Relaxed structures from a DFT study of these cases:
- (1,3-cyclohexadiene)(p-cymene)ruthenium adsorbed on amorphous Si3N4 with 4.3 NH2 and 4.3 NH per nm²
- the reaction N-H* + Ru(cymene)(chd) → N-Ru(cymene)(chd·H)* (Ru(cymene)(chd) = (1,3-cyclohexadiene)(p-cymene)ruthenium) on amorphous Si3N4 with 4.3 NH2 and 4.3 NH per nm²
- the reaction N-H* + Ru(cymene)(chd) → N-Ru(chd)(cymene·H)* (Ru(cymene)(chd) = (1,3-cyclohexadiene)(p-cymene)ruthenium) on amorphous Si3N4 with 4.3 NH2 and 4.3 NH per nm²
- the reaction Ru(cymene)(chd) → Ru(cymene)* + chd (Ru(cymene)(chd) = (1,3-cyclohexadiene)(p-cymene)ruthenium) on amorphous Si3N4 with 4.3 NH2 and 4.3 NH per nm²

They can include metastable forms and reference structures, such as a clean host or a free molecule. Learned potentials proposed many of the starting structures, and made any amorphous part.

A slab (C16H50N46RuSi31), relaxed in r2SCAN+rVV10 with the first 39 atoms held:
144
Lattice="10.7284 0 0 0.5929 10.8538 0 0 0 32.5" pbc="T T F"
H 2.188 4.547 6
H 5.754 2.33 6.18
H 10.494 4.26 6.169
H 3.997 7.335 6.398
H 6.981 8.052 6.418
H 3.483 2.948 6.589
H 6.258 10.457 6.727
H 5.228 4.858 6.786
Si 1.007 4.578 6.898
H 1.956 8.568 7.009
H 10.335 1.802 7.178
N 3.734 6.919 7.282
Si 5.192 1.868 7.478
N 3.711 2.662 7.536
N 8.811 6.255 7.483
H 2.967 10.382 7.474
N 5.474 0.144 7.553
H 8.732 0.884 7.606
H 11.187 8.916 7.608
N 0.959 6.191 7.706
Si 7.428 7.49 7.714
N 8.138 0.096 7.828
Si 4.791 5.75 7.882
Si 2.231 7.385 7.867
N 10.335 8.554 8.019
N 1.193 3.546 8.276
Si 10.277 6.88 8.401
N 3.258 10.443 8.433
Si 10.619 2.415 8.501
N 6.178 6.616 8.522
Si 6.696 0.455 8.708
N 6.376 2.136 8.84
Si 2.89 3.427 8.774
Si 9.291 9.658 8.783
Si 8.696 4.95 8.914
N 7.897 8.588 8.904
N 9.094 3.269 8.985
N 3.942 4.813 9.137
N 2.371 7.853 9.543
Si 2.256 0.796 9.613
N 0.537 1.147 9.567
Si 3.473 9.261 9.638
Si 7.492 3.032 9.845
N 9.796 5.968 9.789
N 7.276 4.75 9.899
N 3.08 2.26 9.992
N 4.974 8.639 9.99
Si 6.623 8.93 10.01
Si 6.404 6.202 10.22
N 7.097 10.533 10.34
N 9.641 10.531 10.3
Si 3.914 5.081 10.821
N 3.401 10.564 10.812
Si 10.518 0.27 10.894
Si 1.998 7.071 11.106
N 4.994 6.271 11.229
N 6.932 7.64 11.153
N 2.295 5.34 11.263
N 7.769 2.464 11.469
Si 10.055 5.75 11.45
Si 8.428 10.303 11.487
Si 3.641 2.433 11.621
N 4.628 3.778 11.613
Si 4.782 7.946 11.63
N 0.96 9.676 11.582
N 10.528 4.109 11.817
N 0.411 7.047 11.752
N 3.076 8.016 12.138
N 4.72 1.245 12.232
N 10.444 1.348 12.28
Si 9.421 2.786 12.275
N 8.962 8.825 12.302
Si 4.328 10.699 12.281
Si 1.466 4.253 12.384
Si 10.637 8.562 12.394
Si 6.426 1.745 12.536
H 5.03 4.049 12.502
N 8.756 6.044 12.523
N 2.203 2.673 12.565
Si 7.896 7.494 12.568
N 5.219 9.281 12.699
Si 2.127 9.361 12.824
H 6.183 9.567 12.844
N 7.271 0.286 12.862
H 8.507 5.28 13.144
Si 1.239 1.395 13.231
N 2.905 10.829 13.326
N 0.838 8.815 13.847
H 8.16 10.837 13.776
N 6.218 2.747 13.905
N 8.989 3.267 13.885
N 1.64 4.95 13.937
N 6.995 7.418 14.021
H 6.794 3.549 14.104
H 1.429 5.923 14.1
H 6.249 8.054 14.257
H 8.466 2.605 14.446
H 5.327 2.758 14.375
H 9.813 3.54 14.41
H 0.93 8.174 14.626
H 1.416 4.389 14.745
N 0.765 1.838 14.837
H 3.426 7.072 14.847
H 7.493 7.108 14.844
H 10.266 6.465 15.016
H 10.669 1.353 15.172
H 3.716 4.675 15.387
H 1.504 1.7 15.517
H 2.623 9.309 15.61
C 3.273 7.261 15.906
C 10.318 6.589 16.095
H 10.081 8.722 16.149
C 2.823 8.53 16.337
C 4.04 4.895 16.406
H 5.135 4.9 16.426
H 10.882 4.512 16.578
C 3.513 6.228 16.845
C 10.146 7.837 16.782
H 3.124 0.314 16.896
C 10.642 5.501 16.958
H 3.699 4.098 17.07
Ru 1.393 7.026 17.161
H 1.37 10.476 17.341
C 2.611 8.827 17.714
H 8.23 7.845 17.767
C 2.706 0.36 17.904
C 9.296 7.89 18.036
H 2.363 1.381 18.092
C 2.145 10.219 18.075
C 3.255 6.509 18.21
C 10.731 5.866 18.339
H 9.439 8.856 18.527
H 3.51 0.139 18.61
C 2.84 7.802 18.652
H 3.369 5.716 18.94
H 0.433 5.118 19.004
C 9.67 6.739 18.977
H 8.787 6.137 19.232
C 1.536 10.322 19.466
H 0.509 0.459 19.616
H 0.75 9.578 19.608
H 2.648 7.966 19.703
H 10.057 7.128 19.924
H 2.292 10.176 20.242

A slab (C16H50N46RuSi31), relaxed in r2SCAN+rVV10 with the first 39 atoms held:
144
Lattice="10.7284 0 0 0.5929 10.8538 0 0 0 32.5" pbc="T T F"
H 2.188 4.547 6
H 5.754 2.33 6.18
H 10.494 4.26 6.169
H 3.997 7.335 6.398
H 6.981 8.052 6.418
H 3.483 2.948 6.589
H 6.258 10.457 6.727
H 5.228 4.858 6.786
Si 1.007 4.578 6.898
H 1.956 8.568 7.009
H 10.335 1.802 7.178
N 3.734 6.919 7.282
Si 5.192 1.868 7.478
N 3.711 2.662 7.536
N 8.811 6.255 7.483
H 2.967 10.382 7.474
N 5.474 0.144 7.553
H 8.732 0.884 7.606
H 11.187 8.916 7.608
N 0.959 6.191 7.706
Si 7.428 7.49 7.714
N 8.138 0.096 7.828
Si 4.791 5.75 7.882
Si 2.231 7.385 7.867
N 10.335 8.554 8.019
N 1.193 3.546 8.276
Si 10.277 6.88 8.401
N 3.258 10.443 8.433
Si 10.619 2.415 8.501
N 6.178 6.616 8.522
Si 6.696 0.455 8.708
N 6.376 2.136 8.84
Si 2.89 3.427 8.774
Si 9.291 9.658 8.783
Si 8.696 4.95 8.914
N 7.897 8.588 8.904
N 9.094 3.269 8.985
N 3.942 4.813 9.137
N 2.371 7.853 9.543
Si 2.263 0.794 9.617
N 0.541 1.141 9.562
Si 3.486 9.259 9.627
Si 7.496 3.029 9.839
N 9.799 5.964 9.788
N 7.274 4.741 9.893
N 3.081 2.259 9.995
N 4.98 8.622 9.992
Si 6.637 8.918 10.038
Si 6.423 6.2 10.218
N 7.098 10.531 10.345
N 9.639 10.531 10.311
Si 3.915 5.096 10.822
N 3.43 10.556 10.807
Si 10.52 0.272 10.893
Si 1.961 7.067 11.096
N 7.024 7.596 11.11
N 5.01 6.28 11.248
N 2.286 5.344 11.256
N 7.784 2.46 11.461
Si 10.036 5.745 11.451
Si 8.424 10.341 11.509
Si 3.651 2.445 11.622
N 4.625 3.793 11.602
Si 4.707 7.942 11.61
N 0.963 9.681 11.588
N 10.522 4.109 11.818
N 11.11 7.055 11.759
N 3.035 7.993 12.133
N 4.742 1.27 12.245
N 10.472 1.351 12.273
Si 9.431 2.775 12.276
Si 4.381 10.706 12.263
Si 1.46 4.254 12.379
Si 10.641 8.578 12.419
N 8.965 8.865 12.362
Si 6.449 1.776 12.546
H 5.083 4.022 12.478
N 8.726 6.028 12.517
Si 7.923 7.516 12.549
N 2.214 2.686 12.57
N 5.248 9.272 12.596
Si 2.143 9.376 12.812
N 7.379 0.386 12.9
Si 1.264 1.395 13.225
H 8.582 5.331 13.239
N 2.942 10.833 13.309
H 5.848 9.133 13.403
H 7.863 10.675 13.729
N 6.195 2.865 13.839
N 9.012 3.21 13.91
N 1.605 4.957 13.929
N 0.87 8.828 13.862
N 7.059 7.687 14.046
H 1.43 5.937 14.088
H 6.922 3.468 14.194
H 6.369 6.988 14.297
H 8.596 2.452 14.441
H 5.386 2.773 14.43
H 9.85 3.491 14.41
H 1.008 8.175 14.621
H 3.573 8.216 14.74
N 0.797 1.819 14.841
H 1.443 4.405 14.756
H 3.764 5.748 14.78
H 7.655 7.849 14.849
H 10.737 1.285 15.188
H 5.308 10.193 15.426
H 1.559 1.695 15.5
H 10.649 6.643 15.511
C 3.889 6.309 15.701
C 3.753 7.716 15.684
H 2.899 10.146 15.963
H 3.742 3.688 16.105
H 4.217 0.846 16.205
C 4.939 10.625 16.359
C 10.97 6.722 16.546
H 11.079 8.865 16.67
H 5.354 3.838 16.821
C 3.614 9.976 16.776
C 4.305 4.132 16.931
H 0.578 4.569 16.868
C 4.155 5.624 16.915
C 3.797 8.479 16.876
H 5.702 10.479 17.13
Ru 2.285 6.848 17.171
C 0.585 5.566 17.303
C 11.152 7.953 17.262
H 2.236 0.815 17.863
H 3.94 3.706 17.867
C 3.067 10.618 18.045
C 4.219 6.391 18.104
C 4.046 7.803 18.101
H 2.16 10.112 18.38
C 1.047 5.856 18.627
C 10.617 8.068 18.678
H 9.523 8.166 18.653
H 3.796 10.592 18.858
H 4.076 8.346 19.035
H 4.348 5.88 19.051
H 10.993 8.987 19.137
H 1.501 5.025 19.165
C 11.035 6.845 19.503
H 10.161 6.363 19.962
H 0.96 7.143 20.327

A slab (C16H50N46RuSi31), relaxed in r2SCAN+rVV10 with the first 39 atoms held:
144
Lattice="10.7284 0 0 0.5929 10.8538 0 0 0 32.5" pbc="T T F"
H 2.188 4.547 6
H 5.754 2.33 6.18
H 10.494 4.26 6.169
H 3.997 7.335 6.398
H 6.981 8.052 6.418
H 3.483 2.948 6.589
H 6.258 10.457 6.727
H 5.228 4.858 6.786
Si 1.007 4.578 6.898
H 1.956 8.568 7.009
H 10.335 1.802 7.178
N 3.734 6.919 7.282
Si 5.192 1.868 7.478
N 3.711 2.662 7.536
N 8.811 6.255 7.483
H 2.967 10.382 7.474
N 5.474 0.144 7.553
H 8.732 0.884 7.606
H 11.187 8.916 7.608
N 0.959 6.191 7.706
Si 7.428 7.49 7.714
N 8.138 0.096 7.828
Si 4.791 5.75 7.882
Si 2.231 7.385 7.867
N 10.335 8.554 8.019
N 1.193 3.546 8.276
Si 10.277 6.88 8.401
N 3.258 10.443 8.433
Si 10.619 2.415 8.501
N 6.178 6.616 8.522
Si 6.696 0.455 8.708
N 6.376 2.136 8.84
Si 2.89 3.427 8.774
Si 9.291 9.658 8.783
Si 8.696 4.95 8.914
N 7.897 8.588 8.904
N 9.094 3.269 8.985
N 3.942 4.813 9.137
N 2.371 7.853 9.543
Si 2.254 0.798 9.612
N 0.533 1.139 9.563
Si 3.47 9.265 9.641
Si 7.495 3.03 9.847
N 9.79 5.977 9.786
N 7.279 4.749 9.906
N 3.078 2.261 9.994
N 4.972 8.643 9.99
Si 6.621 8.931 10.005
Si 6.404 6.203 10.214
N 7.103 10.531 10.343
N 9.653 10.508 10.31
Si 3.922 5.079 10.825
N 3.392 10.568 10.815
Si 10.531 0.257 10.904
Si 1.998 7.07 11.115
N 6.945 7.637 11.13
N 4.995 6.277 11.223
N 2.305 5.336 11.287
Si 10.041 5.753 11.442
N 7.785 2.456 11.469
Si 8.433 10.285 11.491
Si 3.646 2.441 11.622
N 4.641 3.777 11.608
Si 4.778 7.948 11.63
N 0.957 9.665 11.622
N 10.511 4.113 11.782
N 0.408 7.034 11.765
N 3.076 8.014 12.145
N 4.721 1.25 12.239
N 10.474 1.349 12.274
Si 9.441 2.765 12.266
N 8.961 8.809 12.331
Si 4.323 10.705 12.284
Si 1.43 4.238 12.365
Si 10.638 8.547 12.422
Si 6.437 1.736 12.538
H 5.092 4.014 12.487
N 8.758 6.041 12.541
N 2.205 2.693 12.568
Si 7.876 7.484 12.559
N 5.22 9.291 12.686
H 6.183 9.582 12.833
N 7.267 0.266 12.863
Si 2.132 9.346 12.858
H 8.384 5.247 13.049
Si 1.261 1.392 13.27
N 2.906 10.819 13.34
H 7.627 0.021 13.773
N 6.25 2.793 13.858
N 9.083 3.217 13.911
N 6.896 7.386 13.944
N 0.847 8.782 13.88
N 1.324 4.845 13.997
H 1.032 5.815 14.057
H 6.163 8.047 14.149
H 7.032 3.328 14.211
H 9.852 3.776 14.272
H 8.958 2.433 14.543
H 5.489 2.676 14.506
H 2.188 4.75 14.52
H 0.927 8.144 14.658
H 7.255 6.977 14.799
N 0.845 1.687 14.909
H 0.761 2.65 15.204
H 5.859 5.216 15.243
H 9.678 6.001 15.188
H 8.918 8.364 15.168
H 1.416 1.17 15.562
H 4.847 7.242 15.641
H 9.963 10.631 15.651
C 9.656 6.567 16.114
C 9.209 7.899 16.101
C 5.531 5.282 16.284
H 4.756 4.51 16.414
H 8.562 1.136 16.459
H 7.686 9.994 16.503
C 8.985 0.138 16.608
H 9.857 3.91 16.635
C 4.964 6.677 16.569
H 7.216 4.055 17.009
H 3.958 6.607 17.007
H 0.759 4.393 17.108
C 6.702 4.996 17.205
C 8.526 10.053 17.208
H 9.842 0.239 17.279
C 10.001 5.928 17.34
C 9.075 8.647 17.308
C 10.428 4.492 17.361
Ru 7.949 6.742 17.546
C 5.872 7.418 17.538
H 5.696 8.491 17.602
H 10.271 4.052 18.347
H 6.899 0.701 18.359
C 9.933 6.696 18.532
C 9.491 8.043 18.518
C 7.994 10.6 18.526
C 6.654 5.411 18.576
C 6.216 6.756 18.761
H 7.281 9.913 18.986
H 8.805 10.78 19.237
H 7.032 4.817 19.401
H 10.188 6.228 19.476
H 9.402 8.581 19.453
H 6.237 7.233 19.736

A slab (C16H50N46RuSi31), relaxed in r2SCAN+rVV10 with the first 39 atoms held:
144
Lattice="10.7284 0 0 0.5929 10.8538 0 0 0 32.5" pbc="T T F"
H 2.188 4.547 6
H 5.754 2.33 6.18
H 10.494 4.26 6.169
H 3.997 7.335 6.398
H 6.981 8.052 6.418
H 3.483 2.948 6.589
H 6.258 10.457 6.727
H 5.228 4.858 6.786
Si 1.007 4.578 6.898
H 1.956 8.568 7.009
H 10.335 1.802 7.178
N 3.734 6.919 7.282
Si 5.192 1.868 7.478
N 3.711 2.662 7.536
N 8.811 6.255 7.483
H 2.967 10.382 7.474
N 5.474 0.144 7.553
H 8.732 0.884 7.606
H 11.187 8.916 7.608
N 0.959 6.191 7.706
Si 7.428 7.49 7.714
N 8.138 0.096 7.828
Si 4.791 5.75 7.882
Si 2.231 7.385 7.867
N 10.335 8.554 8.019
N 1.193 3.546 8.276
Si 10.277 6.88 8.401
N 3.258 10.443 8.433
Si 10.619 2.415 8.501
N 6.178 6.616 8.522
Si 6.696 0.455 8.708
N 6.376 2.136 8.84
Si 2.89 3.427 8.774
Si 9.291 9.658 8.783
Si 8.696 4.95 8.914
N 7.897 8.588 8.904
N 9.094 3.269 8.985
N 3.942 4.813 9.137
N 2.371 7.853 9.543
Si 2.252 0.795 9.612
N 0.532 1.144 9.571
Si 3.473 9.261 9.637
Si 7.494 3.033 9.841
N 9.796 5.964 9.788
N 7.275 4.749 9.896
N 3.073 2.259 9.992
N 4.973 8.64 9.992
Si 6.622 8.929 10.008
Si 6.408 6.203 10.22
N 7.099 10.532 10.341
N 9.647 10.517 10.305
Si 3.92 5.081 10.824
N 3.392 10.561 10.809
Si 10.519 0.267 10.904
Si 1.996 7.077 11.108
N 6.94 7.643 11.147
N 4.998 6.274 11.228
N 2.307 5.348 11.29
N 7.779 2.464 11.463
Si 10.054 5.754 11.452
Si 8.429 10.29 11.488
Si 3.64 2.437 11.619
N 4.632 3.775 11.604
Si 4.782 7.946 11.632
N 0.955 9.684 11.625
N 0.405 7.058 11.729
N 10.53 4.112 11.82
N 3.076 8.015 12.145
N 4.719 1.241 12.222
N 10.447 1.351 12.286
Si 9.427 2.789 12.275
N 8.963 8.822 12.322
Si 4.324 10.698 12.27
Si 1.458 4.266 12.399
Si 10.639 8.553 12.412
Si 6.428 1.744 12.511
H 5.065 4.009 12.492
N 8.747 6.04 12.518
N 2.206 2.685 12.569
Si 7.893 7.491 12.569
N 5.221 9.285 12.696
H 6.185 9.576 12.832
N 7.253 0.273 12.856
Si 2.129 9.349 12.852
Si 1.247 1.402 13.232
H 8.519 5.282 13.153
N 2.905 10.828 13.322
H 7.637 0.033 13.757
N 6.211 2.799 13.827
N 9.008 3.263 13.896
N 1.469 5.031 13.945
N 0.851 8.767 13.879
N 6.973 7.417 14.006
H 6.893 3.487 14.104
H 2.074 5.833 14.052
H 6.219 8.039 14.25
H 9.837 3.578 14.391
H 5.474 2.637 14.498
H 8.563 2.558 14.471
H 0.955 8.021 14.554
N 0.798 1.855 14.84
H 1.522 4.433 14.756
H 7.375 6.964 14.812
H 5.246 0.194 14.998
H 10.739 1.342 15.217
H 3.778 3.816 15.229
H 1.575 1.772 15.492
H 7.296 1.265 15.609
H 8.09 9.614 15.598
H 3.484 10.655 15.64
H 9.663 10.376 15.853
C 4.974 0.197 16.048
C 3.949 3.76 16.3
H 6.1 3.819 16.271
C 8.668 10.235 16.287
C 4.219 10.835 16.418
C 7.385 0.724 16.559
H 1.856 3.394 16.892
C 5.235 3.819 16.933
C 5.963 0.487 17.019
H 9.171 1.84 17.053
C 2.882 3.536 17.218
H 8.785 9.672 17.218
Ru 4.274 1.919 17.34
H 1.735 10.779 17.363
C 8.212 1.581 17.511
H 7.691 2.507 17.762
C 3.838 10.823 17.785
H 5.423 5.725 17.916
C 5.416 4.659 18.183
C 2.418 10.563 18.186
C 5.589 0.491 18.395
H 8.434 1.048 18.438
H 2.279 9.514 18.463
C 3.303 3.391 18.58
H 6.395 4.448 18.621
C 4.244 0.232 18.756
H 1.539 0.32 19.044
H 6.316 0.716 19.162
C 4.299 4.356 19.188
H 2.544 3.028 19.271
H 3.791 5.278 19.503
H 3.959 0.295 19.8
H 4.712 3.908 20.097

A slab (C16H50N46RuSi31), relaxed in r2SCAN+rVV10 with the first 39 atoms held:
144
Lattice="10.7284 0 0 0.5929 10.8538 0 0 0 32.5" pbc="T T F"
H 2.188 4.547 6
H 5.754 2.33 6.18
H 10.494 4.26 6.169
H 3.997 7.335 6.398
H 6.981 8.052 6.418
H 3.483 2.948 6.589
H 6.258 10.457 6.727
H 5.228 4.858 6.786
Si 1.007 4.578 6.898
H 1.956 8.568 7.009
H 10.335 1.802 7.178
N 3.734 6.919 7.282
Si 5.192 1.868 7.478
N 3.711 2.662 7.536
N 8.811 6.255 7.483
H 2.967 10.382 7.474
N 5.474 0.144 7.553
H 8.732 0.884 7.606
H 11.187 8.916 7.608
N 0.959 6.191 7.706
Si 7.428 7.49 7.714
N 8.138 0.096 7.828
Si 4.791 5.75 7.882
Si 2.231 7.385 7.867
N 10.335 8.554 8.019
N 1.193 3.546 8.276
Si 10.277 6.88 8.401
N 3.258 10.443 8.433
Si 10.619 2.415 8.501
N 6.178 6.616 8.522
Si 6.696 0.455 8.708
N 6.376 2.136 8.84
Si 2.89 3.427 8.774
Si 9.291 9.658 8.783
Si 8.696 4.95 8.914
N 7.897 8.588 8.904
N 9.094 3.269 8.985
N 3.942 4.813 9.137
N 2.371 7.853 9.543
Si 2.245 0.795 9.614
N 0.522 1.133 9.569
Si 3.473 9.264 9.636
Si 7.497 3.029 9.844
N 9.795 5.97 9.787
N 7.272 4.743 9.89
N 3.061 2.262 9.998
N 4.973 8.633 9.992
Si 6.626 8.92 10.007
Si 6.416 6.2 10.213
N 7.097 10.525 10.347
N 9.644 10.489 10.322
Si 3.918 5.094 10.826
N 3.391 10.562 10.81
Si 10.517 0.255 10.914
Si 1.982 7.078 11.112
N 7.003 7.615 11.1
N 5.011 6.282 11.247
N 2.3 5.352 11.277
Si 10.051 5.736 11.444
N 7.783 2.458 11.464
Si 8.421 10.287 11.505
Si 3.634 2.444 11.625
N 4.625 3.784 11.603
Si 4.74 7.957 11.624
N 0.95 9.668 11.635
N 10.541 4.106 11.797
N 0.395 7.044 11.767
N 3.061 8.019 12.148
N 4.718 1.251 12.223
N 10.453 1.349 12.285
Si 9.435 2.789 12.277
Si 4.322 10.708 12.276
Si 1.458 4.264 12.405
Si 10.635 8.549 12.447
N 8.946 8.821 12.394
Si 6.428 1.748 12.522
H 5.071 4.009 12.486
N 8.723 5.993 12.496
Si 7.907 7.459 12.535
N 2.211 2.693 12.597
N 5.223 9.285 12.678
H 6.189 9.587 12.782
N 7.246 0.276 12.867
Si 2.129 9.361 12.872
H 8.608 5.303 13.236
Si 1.244 1.4 13.257
N 2.915 10.834 13.329
H 7.608 0.048 13.781
N 6.233 2.81 13.835
N 9.038 3.284 13.891
H 6.333 6.478 13.854
N 0.854 8.793 13.894
N 1.443 4.971 13.973
N 6.894 7.323 13.966
H 6.919 3.498 14.104
H 1.575 5.97 14.053
H 6.217 8.075 14.082
H 9.872 3.619 14.368
H 8.599 2.597 14.492
H 5.445 2.741 14.459
H 1.936 4.487 14.708
H 0.907 8.196 14.706
H 4.581 5.056 14.76
N 0.766 1.811 14.854
H 9.175 8.423 14.928
H 3.985 7.262 15.018
H 10.646 1.374 15.187
H 10.11 6.109 15.313
H 1.489 1.667 15.548
H 9.738 10.686 15.485
C 4.646 5.346 15.818
C 9.093 7.947 15.9
H 7.379 9.988 15.893
H 6.58 4.279 16.036
C 4.182 6.803 15.996
H 8.161 1.195 16.097
C 9.767 6.713 16.151
Ru 7.203 7.001 16.174
C 8.582 0.214 16.343
C 6.082 5.21 16.306
H 3.981 4.652 16.355
H 3.23 6.858 16.546
H 0.301 4.508 16.739
C 5.265 7.6 16.704
H 5.075 8.674 16.745
C 8.06 10.093 16.75
C 8.639 8.713 17.023
H 9.288 0.345 17.169
C 10.089 6.312 17.442
H 6.16 0.736 17.599
C 6.433 5.716 17.62
C 10.776 5.001 17.679
C 5.956 7.033 17.847
C 7.25 10.668 17.906
H 6.489 9.964 18.245
H 10.133 4.328 18.253
H 0.963 5.136 18.262
H 7.054 5.194 18.341
C 9.085 8.33 18.31
C 9.793 7.167 18.525
H 6.207 7.581 18.749
H 7.297 0.06 18.757
H 8.856 8.969 19.156
H 10.103 6.891 19.526

A slab (C16H50N46RuSi31), relaxed in r2SCAN+rVV10 with the first 39 atoms held:
144
Lattice="10.7284 0 0 0.5929 10.8538 0 0 0 32.5" pbc="T T F"
H 2.188 4.547 6
H 5.754 2.33 6.18
H 10.494 4.26 6.169
H 3.997 7.335 6.398
H 6.981 8.052 6.418
H 3.483 2.948 6.589
H 6.258 10.457 6.727
H 5.228 4.858 6.786
Si 1.007 4.578 6.898
H 1.956 8.568 7.009
H 10.335 1.802 7.178
N 3.734 6.919 7.282
Si 5.192 1.868 7.478
N 3.711 2.662 7.536
N 8.811 6.255 7.483
H 2.967 10.382 7.474
N 5.474 0.144 7.553
H 8.732 0.884 7.606
H 11.187 8.916 7.608
N 0.959 6.191 7.706
Si 7.428 7.49 7.714
N 8.138 0.096 7.828
Si 4.791 5.75 7.882
Si 2.231 7.385 7.867
N 10.335 8.554 8.019
N 1.193 3.546 8.276
Si 10.277 6.88 8.401
N 3.258 10.443 8.433
Si 10.619 2.415 8.501
N 6.178 6.616 8.522
Si 6.696 0.455 8.708
N 6.376 2.136 8.84
Si 2.89 3.427 8.774
Si 9.291 9.658 8.783
Si 8.696 4.95 8.914
N 7.897 8.588 8.904
N 9.094 3.269 8.985
N 3.942 4.813 9.137
N 2.371 7.853 9.543
Si 2.263 0.794 9.616
N 0.541 1.141 9.562
Si 3.486 9.259 9.627
Si 7.495 3.03 9.839
N 9.799 5.964 9.789
N 7.274 4.741 9.893
N 3.082 2.259 9.994
N 4.98 8.622 9.993
Si 6.638 8.918 10.038
Si 6.423 6.2 10.218
N 7.098 10.531 10.345
N 9.639 10.531 10.311
Si 3.914 5.096 10.822
N 3.431 10.556 10.807
Si 10.52 0.272 10.892
Si 1.961 7.067 11.096
N 7.024 7.595 11.11
N 5.01 6.28 11.248
N 2.286 5.344 11.256
N 7.783 2.461 11.462
Si 10.036 5.745 11.452
Si 8.423 10.342 11.509
Si 3.651 2.445 11.621
N 4.624 3.793 11.602
Si 4.706 7.943 11.61
N 0.963 9.681 11.586
N 10.521 4.109 11.817
N 11.109 7.055 11.759
N 3.035 7.993 12.134
N 4.742 1.27 12.245
N 10.471 1.351 12.273
Si 9.431 2.775 12.276
Si 4.38 10.706 12.264
Si 1.46 4.254 12.377
Si 10.641 8.58 12.418
N 8.964 8.866 12.362
Si 6.449 1.776 12.547
H 5.08 4.02 12.48
N 8.726 6.029 12.518
Si 7.922 7.516 12.549
N 2.213 2.685 12.567
N 5.248 9.273 12.597
Si 2.142 9.377 12.811
N 7.38 0.387 12.9
Si 1.263 1.395 13.224
H 8.58 5.331 13.239
N 2.941 10.834 13.308
H 5.845 9.134 13.406
H 7.865 10.673 13.729
N 6.192 2.869 13.839
N 9.012 3.21 13.91
N 1.606 4.954 13.928
N 0.869 8.831 13.861
N 7.057 7.685 14.047
H 1.428 5.933 14.09
H 6.924 3.459 14.203
H 6.363 6.987 14.29
H 8.601 2.45 14.441
H 5.394 2.757 14.443
H 9.851 3.493 14.408
H 1.007 8.177 14.62
N 0.797 1.821 14.84
H 1.433 4.399 14.752
H 3.544 8.172 14.767
H 3.738 5.707 14.857
H 7.655 7.832 14.851
H 10.737 1.287 15.187
H 10.573 6.646 15.419
H 1.558 1.698 15.498
H 5.224 10.153 15.463
C 3.683 7.689 15.727
C 3.819 6.282 15.773
H 2.803 10.124 15.942
H 4.121 0.82 16.204
H 3.669 3.666 16.207
C 4.835 10.601 16.38
C 10.854 6.72 16.466
H 10.961 8.862 16.603
H 0.45 4.566 16.788
C 3.497 9.966 16.776
C 3.672 8.47 16.908
H 5.241 3.836 17.002
C 4.031 5.616 17.008
C 4.186 4.125 17.053
C 0.441 5.559 17.229
Ru 2.147 6.84 17.166
C 11.012 7.947 17.193
H 5.578 10.466 17.171
H 2.109 0.83 17.815
H 3.776 3.711 17.976
C 2.92 10.632 18.018
C 4.04 6.401 18.187
C 3.866 7.813 18.154
H 1.997 10.143 18.333
H 9.339 8.167 18.529
C 0.855 5.843 18.57
C 10.43 8.059 18.591
H 3.625 10.609 18.853
H 1.288 5.009 19.121
H 4.126 5.906 19.148
H 3.853 8.371 19.08
H 10.798 8.972 19.067
C 10.809 6.828 19.422
H 9.916 6.344 19.84
H 0.699 7.117 20.277

A slab (H28N46Si31), relaxed in r2SCAN+rVV10 with the first 39 atoms held:
105
Lattice="10.7284 0 0 0.5929 10.8538 0 0 0 32.5" pbc="T T F"
H 2.188 4.547 6
H 5.754 2.33 6.18
H 10.494 4.26 6.169
H 3.997 7.335 6.398
H 6.981 8.052 6.418
H 3.483 2.948 6.589
H 6.258 10.457 6.727
H 5.228 4.858 6.786
Si 1.007 4.578 6.898
H 1.956 8.568 7.009
H 10.335 1.802 7.178
N 3.734 6.919 7.282
Si 5.192 1.868 7.478
N 3.711 2.662 7.536
N 8.811 6.255 7.483
H 2.967 10.382 7.474
N 5.474 0.144 7.553
H 8.732 0.884 7.606
H 11.187 8.916 7.608
N 0.959 6.191 7.706
Si 7.428 7.49 7.714
N 8.138 0.096 7.828
Si 4.791 5.75 7.882
Si 2.231 7.385 7.867
N 10.335 8.554 8.019
N 1.193 3.546 8.276
Si 10.277 6.88 8.401
N 3.258 10.443 8.433
Si 10.619 2.415 8.501
N 6.178 6.616 8.522
Si 6.696 0.455 8.708
N 6.376 2.136 8.84
Si 2.89 3.427 8.774
Si 9.291 9.658 8.783
Si 8.696 4.95 8.914
N 7.897 8.588 8.904
N 9.094 3.269 8.985
N 3.942 4.813 9.137
N 2.371 7.853 9.543
Si 2.254 0.796 9.613
N 0.534 1.144 9.568
Si 3.473 9.263 9.638
Si 7.492 3.032 9.843
N 9.797 5.964 9.787
N 7.274 4.749 9.897
N 3.076 2.261 9.993
N 4.974 8.639 9.991
Si 6.623 8.931 10.008
Si 6.407 6.203 10.219
N 7.101 10.533 10.341
N 9.649 10.519 10.304
Si 3.918 5.082 10.821
N 3.396 10.563 10.811
Si 10.521 0.268 10.902
Si 1.998 7.078 11.108
N 6.937 7.642 11.147
N 4.997 6.272 11.23
N 2.306 5.347 11.288
Si 10.057 5.752 11.45
N 7.772 2.462 11.466
Si 8.433 10.296 11.489
Si 3.639 2.435 11.621
N 4.633 3.775 11.607
Si 4.783 7.947 11.631
N 0.958 9.685 11.624
N 0.407 7.056 11.731
N 10.533 4.111 11.815
N 3.077 8.016 12.146
N 4.717 1.244 12.23
N 10.446 1.354 12.28
Si 9.423 2.79 12.273
N 8.964 8.823 12.316
Si 4.322 10.699 12.28
Si 1.458 4.262 12.397
Si 10.64 8.553 12.408
Si 6.426 1.741 12.528
H 5.05 4.042 12.49
N 8.751 6.039 12.513
N 2.206 2.682 12.573
Si 7.897 7.49 12.562
N 5.222 9.285 12.695
H 6.186 9.577 12.829
N 7.27 0.283 12.858
Si 2.129 9.351 12.857
Si 1.241 1.397 13.232
H 8.528 5.281 13.152
N 2.905 10.83 13.331
H 8.161 10.842 13.774
N 6.224 2.744 13.898
N 8.992 3.279 13.881
N 0.846 8.769 13.875
N 1.482 5.013 13.95
H 2.017 5.864 14.045
N 6.977 7.41 14.003
H 6.798 3.552 14.081
H 6.238 8.055 14.235
H 5.333 2.76 14.365
H 9.814 3.58 14.395
H 8.483 2.616 14.452
H 0.943 8.038 14.565
N 0.763 1.843 14.833
H 1.59 4.413 14.754
H 7.435 7.049 14.825
H 10.655 1.375 15.157
H 1.493 1.674 15.515
